Relaxed point defects in Sc6Ni15Si7 (R3m)

Each is one defect in a periodic cell, named by the atoms that it adds and removes. Nearby atoms may have rearranged, and its site needn't be the most stable one. Unless it was free, the lattice is the bulk crystal's, which may come from another functional.

One interstitial He atom (HeNi30Sc12Si14, net moment 0.7 μB), relaxed in r2SCAN with the lattice free:
57
Lattice="-4.0058 -6.938 0.0002 12.0173 6.9382 -0.0004 0.0001 -9.2505 13.1744" pbc="T T T"
Ni -1.332 -5.401 1.126
Ni -0.035 -3.153 1.126
Ni 5.269 1.536 1.126
Sc 1.854 -1.117 1.424
Sc 6.087 -1.118 1.425
Sc 7.977 2.154 1.424
Ni 2.007 -3.473 2.572
Ni 3.971 -0.071 2.572
Ni 9.941 3.464 2.572
Ni -0.035 -4.652 3.3
Si 3.971 -2.339 3.257
Si 7.977 -2.312 3.277
Ni 7.977 -0.027 3.307
Si 5.997 1.116 3.277
Si 9.956 1.116 3.277
Ni -1.947 -8.173 4.061
Ni 3.971 -4.548 4.061
Ni 5.883 -1.235 4.061
Sc -0.035 -6.585 5.211
Sc 1.639 -3.686 5.21
Sc 6.302 -3.686 5.211
Ni 2.706 -6.234 5.479
Ni 7.977 -1.488 5.478
Ni 9.242 0.704 5.479
Ni 3.971 -2.34 5.62
Si -1.994 -8.147 6.537
Si 3.971 -4.601 6.537
Si 5.93 -1.208 6.537
Ni -1.328 -10.024 7.721
Ni -0.035 -7.785 7.721
Ni 5.264 -3.086 7.721
Sc 1.74 -5.677 7.956
Sc 6.202 -5.677 7.955
Sc 7.977 -2.603 7.955
Ni 2.015 -8.094 9.117
Ni 3.971 -4.707 9.116
Ni 9.932 -1.156 9.116
Si 3.971 -6.965 9.806
Ni -0.035 -9.278 9.893
Si 7.977 -6.947 9.874
Ni 7.976 -4.652 9.918
Si 5.989 -3.505 9.874
Si 9.964 -3.505 9.874
Ni -1.945 -12.8 10.611
Ni 3.971 -9.17 10.61
Ni 5.881 -5.862 10.61
Sc -0.035 -11.271 11.738
Sc 1.692 -8.28 11.737
Sc 6.25 -8.281 11.738
Ni 2.703 -10.858 12.072
Ni 7.977 -6.116 12.071
Ni 9.245 -3.92 12.072
Ni 3.971 -6.965 12.189
Si -1.986 -12.776 13.108
He -0.035 -9.277 13.099
Si 3.971 -9.217 13.108
Si 5.922 -5.838 13.108
